Relaxed surfaces of Sc2MgGe2 (P4/mbm)

Miller indices refer to the conventional cell with roughly a = 7.0 Å, c = 3.9 Å. A slab's termination, or an adsorbate's site, needn't be the most stable one. Unless it was free, the lattice is the bulk crystal's, which may come from another functional.

A (100) slab (16 Ge, 8 Mg and 16 Sc atoms), relaxed in r2SCAN:
40
Lattice="3.9732 0 0 0 13.9356 0 0 0 28.8356" pbc="T T F"
Mg 1.987 10.572 7.459
Ge 1.987 6.331 8.349
Ge 1.987 13.183 8.327
Sc 0 1.046 8.778
Sc 0 8.156 8.771
Sc 0 4.804 9.562
Sc 0 11.689 9.646
Ge 1.987 2.647 9.895
Ge 1.987 9.573 10.098
Mg 1.987 13.912 10.942
Mg 1.987 6.963 10.955
Ge 1.987 4.328 11.75
Ge 1.987 11.324 11.853
Sc 0 2.274 12.123
Sc 0 9.263 12.195
Sc 0 5.731 13.179
Sc 0 12.701 13.203
Ge 1.987 0.872 13.53
Ge 1.987 7.842 13.553
Mg 1.987 3.477 14.382
Mg 1.987 10.459 14.454
Ge 1.987 6.093 15.282
Ge 1.987 13.064 15.306
Sc 0 1.235 15.632
Sc 0 8.205 15.657
Sc 0 4.672 16.641
Sc 0 11.662 16.713
Ge 1.987 2.612 16.983
Ge 1.987 9.607 17.085
Mg 1.987 0.023 17.894
Mg 1.987 6.972 17.881
Ge 1.987 4.362 18.737
Ge 1.987 11.288 18.941
Sc 0 2.247 19.19
Sc 0 9.132 19.274
Sc 0 5.78 20.065
Sc 0 12.889 20.057
Ge 1.987 0.753 20.509
Ge 1.987 7.605 20.486
Mg 1.987 3.364 21.376

A (100) slab (8 Ge, 4 Mg and 8 Sc atoms), relaxed in r2SCAN with the first 7 atoms held:
20
Lattice="3.9732 0 0 0 6.9678 0 0 0 27.9614" pbc="T T F"
Ge 1.987 4.358 11.808
Sc 0 2.254 12.164
Sc 0 5.738 13.188
Ge 1.987 0.874 13.544
Mg 1.987 3.484 14.418
Ge 1.987 6.094 15.292
Sc 0 1.23 15.648
Mg 1.987 3.656 7.414
Ge 1.987 6.274 8.299
Sc 0 1.16 8.725
Sc 0 4.757 9.606
Ge 1.987 2.613 10.051
Mg 1.987 6.95 10.925
Sc 0 4.677 16.677
Ge 1.987 2.627 17.046
Mg 1.987 0 17.872
Ge 1.987 4.326 18.893
Sc 0 2.2 19.218
Sc 0 5.882 20.027
Ge 1.987 0.706 20.455

A (211) slab (40 Ge, 20 Mg and 40 Sc atoms), relaxed in r2SCAN:
100
Lattice="10.5686 0 0 -4.5938 14.8879 0 0 0 27.1597" pbc="T T F"
Mg 1.751 0.571 7.731
Ge -1.278 7.303 8.216
Ge 1.703 14.698 8.204
Ge 5.08 3.628 8.284
Ge -2.498 11.014 8.297
Sc 1.488 7.027 8.434
Sc 4.429 14.454 8.428
Ge -0.282 2.073 8.708
Sc 6.783 5.89 8.697
Sc -0.752 13.26 8.715
Mg -0.702 4.754 8.756
Ge 2.746 9.467 8.804
Sc 5.249 10.786 8.847
Mg 2.305 12.157 8.802
Ge -3.721 13.134 8.784
Sc 2.261 3.479 8.894
Ge 3.905 5.734 8.856
Sc 7.357 2.328 9.134
Sc -0.177 9.778 9.155
Mg 4.448 1.322 9.66
Mg 7.557 8.799 9.818
Sc 4.47 7.832 10.605
Sc 1.479 0.368 10.713
Ge 9.218 0.853 10.82
Ge 8.055 4.495 10.787
Ge 1.65 8.308 10.841
Ge 0.482 11.936 10.828
Sc -0.783 6.871 11.062
Mg 5.204 13.021 11.131
Sc 2.167 14.333 11.06
Sc 5.156 4.238 11.182
Mg 2.26 5.603 11.164
Sc -2.415 11.705 11.18
Ge 2.762 2.86 11.44
Ge 6.87 6.615 11.401
Ge 5.766 10.284 11.413
Ge -0.706 14.054 11.419
Sc -0.101 3.328 11.56
Sc 2.889 10.774 11.598
Mg 7.479 2.304 12.357
Mg -0.101 9.744 12.378
Sc 4.496 1.287 13.108
Sc 7.488 8.735 13.123
Ge 1.609 1.714 13.293
Ge 0.478 5.45 13.265
Ge 4.598 9.165 13.282
Ge 3.459 12.886 13.276
Sc 9.773 0.337 13.498
Sc 2.202 7.785 13.53
Sc 8.141 5.189 13.63
Mg 5.171 6.487 13.58
Mg -2.41 13.931 13.58
Sc 0.569 12.637 13.662
Ge 6.884 0.088 13.883
Ge 5.745 3.809 13.878
Ge -0.704 7.525 13.895
Ge -1.835 11.26 13.867
Sc 2.855 4.239 14.036
Sc 5.847 11.688 14.052
Mg -0.125 3.231 14.782
Mg 2.864 10.67 14.803
Sc 7.454 2.201 15.561
Sc -0.124 9.647 15.6
Ge 4.577 2.69 15.747
Ge -2.987 10.115 15.719
Ge -4.113 13.809 15.741
Ge 3.473 6.36 15.758
Sc 2.189 1.269 15.98
Mg 8.083 7.372 15.995
Sc 5.187 8.737 15.978
Mg 0.546 14.841 16.029
Sc 0.557 6.104 16.098
Sc 3.582 13.529 16.1
Ge 9.861 1.039 16.332
Ge 8.693 4.667 16.318
Ge 1.125 12.122 16.339
Ge 2.288 8.48 16.372
Sc -1.705 12.607 16.446
Sc 5.873 5.143 16.555
Mg 2.786 4.176 17.341
Mg 5.895 11.653 17.5
Sc -0.049 3.196 18.004
Sc 2.986 10.647 18.025
Sc 5.094 2.188 18.312
Ge 6.438 7.24 18.303
Sc -2.486 9.496 18.265
Mg 8.038 0.818 18.357
Ge 7.597 3.508 18.356
Mg 0.476 8.221 18.404
Sc -4.067 14.603 18.444
Ge -1.098 14.728 18.376
Sc 3.56 7.084 18.462
Ge 0.056 10.902 18.452
Sc -1.713 5.948 18.725
Sc 1.32 13.408 18.732
Ge 2.272 1.961 18.863
Ge 1.052 5.672 18.944
Ge 5.263 9.347 18.876
Ge 4.046 13.165 18.955
Mg -1.977 12.404 19.429

A (310) slab (20 Ge, 10 Mg and 20 Sc atoms), relaxed in r2SCAN:
50
Lattice="3.9732 0 0 0 22.0341 0 0 0 24.8113" pbc="T T F"
Ge 1.987 19.704 7.543
Sc 0 12.875 7.735
Ge 1.987 1.649 7.916
Sc 0 9.11 7.864
Mg 1.987 15.442 7.874
Mg 1.987 4.479 7.975
Ge 1.987 7.259 7.967
Sc 0 21.583 8.158
Ge 1.987 11.033 8.35
Sc 0 18.094 8.475
Ge 1.987 13.24 9.64
Sc 0 6.325 9.717
Sc 0 2.676 9.813
Ge 1.987 17.085 10.137
Ge 1.987 0.595 10.168
Mg 1.987 8.8 10.232
Mg 1.987 19.888 10.196
Sc 0 14.989 10.52
Sc 0 11.347 10.669
Ge 1.987 4.421 10.758
Ge 1.987 6.61 11.911
Sc 0 21.731 11.966
Sc 0 18.051 12.083
Mg 1.987 2.203 12.406
Ge 1.987 10.478 12.411
Mg 1.987 13.22 12.406
Ge 1.987 15.963 12.401
Sc 0 8.39 12.729
Sc 0 4.71 12.846
Ge 1.987 19.831 12.9
Sc 0 15.094 14.142
Ge 1.987 22.02 14.054
Sc 0 11.452 14.291
Ge 1.987 3.812 14.644
Mg 1.987 6.553 14.616
Mg 1.987 17.641 14.579
Ge 1.987 9.356 14.674
Sc 0 1.73 14.999
Sc 0 20.116 15.094
Ge 1.987 13.201 15.171
Sc 0 8.347 16.336
Ge 1.987 15.408 16.461
Sc 0 4.858 16.653
Ge 1.987 19.182 16.844
Mg 1.987 21.962 16.836
Ge 1.987 2.758 16.895
Mg 1.987 10.999 16.937
Sc 0 17.331 16.947
Sc 0 13.566 17.076
Ge 1.987 6.737 17.268

A (201) slab (16 Ge, 8 Mg and 16 Sc atoms), relaxed in r2SCAN:
40
Lattice="6.9678 0 0 0 10.5686 0 0 0 24.0731" pbc="T T F"
Ge 6.027 2.813 7.385
Ge 4.425 8.098 7.385
Sc 4.774 5.196 7.833
Sc 5.677 10.48 7.833
Mg 3.501 2.293 8.193
Mg 6.951 7.578 8.193
Ge 0.909 1.549 8.537
Ge 2.575 6.834 8.537
Sc 1.113 4.428 8.579
Sc 2.371 9.712 8.579
Ge 4.343 0.51 10.069
Ge 6.108 5.795 10.069
Sc 5.766 2.867 10.369
Sc 4.685 8.151 10.369
Mg 3.449 5.199 10.709
Mg 0.035 10.484 10.709
Sc 2.23 2.184 11.095
Sc 1.254 7.469 11.095
Ge 0.861 4.58 11.403
Ge 2.623 9.864 11.403
Ge 4.345 3.466 12.671
Ge 6.107 8.751 12.671
Sc 4.738 0.577 12.978
Sc 5.714 5.862 12.978
Mg 6.933 2.847 13.364
Mg 3.519 8.131 13.364
Sc 2.282 5.179 13.705
Sc 1.201 10.463 13.705
Ge 2.625 2.251 14.004
Ge 0.859 7.536 14.004
Ge 6.059 1.212 15.536
Sc 4.596 3.619 15.495
Ge 4.393 6.497 15.536
Sc 5.855 8.903 15.495
Mg 3.467 0.468 15.88
Mg 0.017 5.753 15.88
Sc 1.291 2.85 16.24
Sc 2.193 8.135 16.24
Ge 2.543 5.233 16.688
Ge 0.941 10.517 16.688

A (221) slab (20 Ge, 10 Mg and 20 Sc atoms), relaxed in r2SCAN:
50
Lattice="9.854 0 0 4.927 9.3498 0 0 0 25.3685" pbc="T T F"
Ge 7.219 3.04 7.366
Sc 5.905 5.393 7.696
Sc 7.363 0.369 8.194
Ge 3.802 7.149 8.332
Ge 11.141 7.171 8.43
Mg 4.932 2.516 8.549
Mg 9.678 2.807 8.538
Sc 2.57 4.677 9.032
Ge 2.416 1.754 9.238
Ge 7.389 6.62 9.47
Sc 9.175 8.741 9.591
Sc 5.66 8.792 9.614
Sc 7.312 3.808 10.195
Mg 9.823 5.771 10.4
Ge 6.132 1.156 10.621
Ge 8.628 1.163 10.566
Mg 4.954 5.946 10.658
Sc 12.299 7.896 11.048
Ge 2.478 0.583 11.558
Sc 10.581 2.868 11.552
Ge 12.294 5.195 11.645
Sc 4.194 2.879 11.652
Sc 7.429 7.153 12.234
Ge 8.634 4.541 12.642
Ge 6.147 4.554 12.727
Mg 4.927 9.222 12.684
Mg 9.854 9.222 12.684
Sc 7.352 1.942 13.134
Ge 2.487 3.9 13.724
Sc 10.587 6.216 13.717
Sc 4.2 6.227 13.816
Ge 12.303 8.512 13.811
Sc 2.482 1.199 14.32
Mg 9.827 3.148 14.71
Ge 8.649 7.939 14.748
Ge 6.153 7.932 14.803
Mg 4.957 3.324 14.968
Sc 7.469 5.287 15.174
Sc 9.121 0.303 15.754
Sc 5.606 0.354 15.777
Ge 7.392 2.475 15.899
Ge 12.365 7.341 16.13
Sc 2.357 4.418 16.337
Mg 5.103 6.288 16.831
Mg 9.849 6.579 16.819
Ge 3.64 1.924 16.939
Ge 1.125 1.946 17.037
Sc 7.418 8.726 17.175
Sc 8.876 3.702 17.672
Ge 7.562 6.055 18.002

A (110) slab (12 Ge, 6 Mg and 12 Sc atoms), relaxed in r2SCAN:
30
Lattice="3.9732 0 0 0 9.854 0 0 0 29.6809" pbc="T T F"
Mg 1.987 9.799 7.459
Sc 0 2.366 8.333
Ge 1.987 7.345 8.672
Ge 1.987 3.745 9.669
Sc 0 5.717 9.881
Sc 0 9.091 9.888
Ge 1.987 1.244 9.954
Ge 1.987 7.422 11.16
Sc 0 2.471 11.659
Mg 1.987 4.941 12.322
Mg 1.987 0.003 12.393
Sc 0 7.396 13.117
Ge 1.987 2.483 13.592
Sc 0 0.745 14.84
Sc 0 4.223 14.84
Ge 1.987 6.156 14.84
Ge 1.987 8.641 14.84
Ge 1.987 2.483 16.089
Sc 0 7.396 16.564
Mg 1.987 0.003 17.288
Mg 1.987 4.941 17.359
Sc 0 2.471 18.022
Ge 1.987 7.422 18.521
Ge 1.987 1.244 19.727
Sc 0 5.717 19.8
Sc 0 9.091 19.793
Ge 1.987 3.745 20.012
Ge 1.987 7.345 21.009
Sc 0 2.366 21.348
Mg 1.987 9.799 22.222

A (210) slab (32 Ge, 16 Mg and 32 Sc atoms), relaxed in r2SCAN:
80
Lattice="3.9732 0 0 0 31.161 0 0 0 27.3644" pbc="T T F"
Mg 1.987 29.665 7.45
Ge 1.987 11.171 7.83
Ge 1.987 26.877 7.798
Ge 1.987 22.907 7.934
Ge 1.987 7.194 8.008
Sc 0 9.139 8.333
Sc 0 24.853 8.284
Mg 1.987 18.766 8.843
Mg 1.987 3.131 8.903
Sc 0 16.19 9.02
Sc 0 0.527 9.081
Sc 0 21.458 9.088
Sc 0 5.779 9.201
Sc 0 12.463 9.428
Sc 0 28.149 9.494
Ge 1.987 14.45 9.823
Ge 1.987 10.465 10.175
Ge 1.987 26.15 10.171
Ge 1.987 30.022 10.241
Mg 1.987 7.793 10.625
Mg 1.987 23.448 10.55
Ge 1.987 16.79 10.875
Ge 1.987 20.672 10.864
Ge 1.987 1.221 10.982
Ge 1.987 5.051 10.996
Sc 0 18.649 11.519
Sc 0 3.052 11.623
Sc 0 9.907 12.048
Mg 1.987 12.492 12.004
Sc 0 25.515 12.046
Sc 0 15.054 12.116
Mg 1.987 28.056 12.145
Sc 0 30.607 12.28
Sc 0 21.896 12.657
Sc 0 6.283 12.765
Ge 1.987 19.87 13.242
Ge 1.987 8.153 13.336
Ge 1.987 23.757 13.274
Ge 1.987 4.266 13.396
Mg 1.987 17.143 13.625
Mg 1.987 1.554 13.74
Ge 1.987 10.544 14.029
Ge 1.987 14.431 13.968
Ge 1.987 26.101 14.09
Ge 1.987 29.987 14.122
Sc 0 12.413 14.6
Sc 0 27.962 14.707
Sc 0 19.25 15.084
Sc 0 3.643 15.248
Mg 1.987 21.802 15.22
Sc 0 8.79 15.316
Sc 0 24.343 15.319
Mg 1.987 6.205 15.36
Sc 0 15.645 15.741
Sc 0 0.048 15.845
Ge 1.987 13.646 16.369
Ge 1.987 17.476 16.383
Ge 1.987 1.906 16.489
Ge 1.987 29.186 16.5
Mg 1.987 10.904 16.74
Mg 1.987 26.41 16.814
Ge 1.987 19.836 17.124
Ge 1.987 8.231 17.189
Ge 1.987 23.707 17.193
Ge 1.987 4.247 17.541
Sc 0 6.233 17.936
Sc 0 21.708 17.87
Sc 0 12.917 18.164
Sc 0 2.506 18.344
Sc 0 18.17 18.284
Sc 0 28.4 18.276
Mg 1.987 15.565 18.462
Mg 1.987 31.091 18.521
Sc 0 9.558 19.032
Sc 0 25.004 19.081
Ge 1.987 11.502 19.356
Ge 1.987 26.95 19.43
Ge 1.987 7.526 19.534
Ge 1.987 22.981 19.567
Mg 1.987 20.192 19.914

A (301) slab (24 Ge, 12 Mg and 24 Sc atoms), relaxed in r2SCAN with the first 23 atoms held:
60
Lattice="6.9678 0 0 0 13.8067 0 0 0 26.8716" pbc="T T F"
Sc 1.23 9.153 11.401
Sc 5.738 4.481 11.519
Mg 3.484 6.817 11.46
Ge 4.358 2.07 11.708
Ge 0.874 6.376 12.215
Sc 2.254 3.964 12.404
Mg 0 1.629 12.463
Sc 4.714 13.1 12.522
Ge 6.094 10.688 12.711
Ge 2.61 1.188 13.218
Sc 1.23 12.583 13.406
Sc 5.738 7.911 13.525
Mg 3.484 10.247 13.465
Ge 4.358 5.5 13.713
Ge 0.874 9.806 14.22
Sc 2.254 7.394 14.409
Sc 4.714 2.723 14.527
Mg 0 5.059 14.468
Ge 6.094 0.312 14.716
Ge 2.61 4.618 15.223
Sc 1.23 2.206 15.411
Sc 5.738 11.341 15.53
Mg 3.484 13.677 15.471
Mg 3.197 0.398 7.656
Ge 4.407 9.061 7.653
Sc 5.732 11.408 7.753
Ge 0.737 13.193 8.07
Mg 6.95 8.632 8.5
Sc 2.324 10.935 8.501
Ge 6.086 3.93 8.631
Sc 4.747 6.262 8.628
Ge 2.574 8.051 9.026
Mg 3.52 3.265 9.372
Sc 5.837 1.049 9.475
Sc 1.154 5.684 9.502
Ge 4.332 12.5 9.701
Ge 0.866 2.938 10.102
Sc 2.219 0.512 10.439
Sc 4.687 9.678 10.546
Mg 0.029 12.048 10.49
Ge 6.107 7.29 10.696
Ge 2.625 11.548 11.252
Ge 4.343 8.933 15.686
Ge 0.862 13.203 16.232
Mg 6.96 8.462 16.423
Sc 2.29 10.812 16.384
Sc 4.773 6.223 16.567
Ge 6.075 3.754 16.869
Ge 2.633 7.963 17.24
Sc 5.843 0.998 17.445
Mg 3.45 3.186 17.392
Sc 1.071 5.676 17.45
Ge 4.391 12.438 17.902
Sc 2.217 0.405 18.318
Ge 0.931 2.803 18.324
Sc 4.665 9.529 18.406
Mg 0.02 11.849 18.42
Ge 6.236 7.301 18.758
Sc 1.228 9.069 19.158
Ge 2.566 11.409 19.27
